Relaxed crystal structures

CaV5O7 (P21), relaxed in r2SCAN+U:
{"group": "P2_1", "cell": {"a": 3.02, "b": 17.71, "c": 5.265, "beta": 106.31}, "sites": [["Ca", "2a", 0.2239, 0, 0.4195], ["V", "2a", 0.0342, 0.7483, 0.9975], ["V", "2a", 0.2539, 0.3232, 0.5539], ["V", "2a", 0.2708, 0.6761, 0.5456], ["V", "2a", 0.4696, 0.0997, 0.9206], ["V", "2a", 0.4792, 0.9002, 0.9188], ["O", "2a", 0.0831, 0.139, 0.1762], ["O", "2a", 0.1141, 0.8588, 0.1678], ["O", "2a", 0.1444, 0.5774, 0.3379], ["O", "2a", 0.1629, 0.4212, 0.341], ["O", "2a", 0.3531, 0.21, 0.7387], ["O", "2a", 0.3969, 0.7887, 0.7326], ["O", "2a", 0.4504, 0.4993, 0.9309]]}

GeV2O5 (Fddd), relaxed in r2SCAN+U:
{"group": "Fddd", "origin": 2, "cell": {"a": 7.712, "b": 7.899, "c": 12.568}, "sites": [["V", "16c", 0, 0, 0], ["Ge", "8b", 0.125, 0.125, 0.625], ["O", "8a", 0.125, 0.125, 0.125], ["O", "32h", 0.0085, 0.0061, 0.3007]]}

GaV2O5 (C2/c), relaxed in r2SCAN+U:
{"group": "C2/c", "cell": {"a": 7.597, "b": 7.853, "c": 7.428, "beta": 121.1}, "sites": [["V", "4a", 0, 0, 0], ["V", "4c", 0.25, 0.25, 0], ["Ga", "4e", 0, 0.3705, 0.25], ["O", "4e", 0, 0.8911, 0.25], ["O", "8f", 0.0363, 0.7548, 0.5691], ["O", "8f", 0.7812, 0.488, 0.6117]]}

AlV2O4 (I41md), relaxed in r2SCANh:
{"group": "I4_1md", "cell": {"a": 5.786, "c": 8.336}, "sites": [["Al", "4a", 0, 0, 0.885], ["V", "8b", 0, 0.2384, 0.5038], ["O", "8b", 0, 0.2423, 0.7546], ["O", "8b", 0, 0.2439, 0.2531]]}

AlV2O4 (P4122), relaxed in r2SCAN+U:
{"group": "P4_122", "cell": {"a": 5.952, "c": 8.102}, "sites": [["V", "4a", 0, 0.2463, 0], ["Al", "4b", 0.5, 0.254, 0], ["V", "4c", 0.2525, 0.2525, 0.375], ["O", "8d", 0.9738, 0.7257, 0.241], ["O", "8d", 0.5206, 0.2693, 0.2353]]}
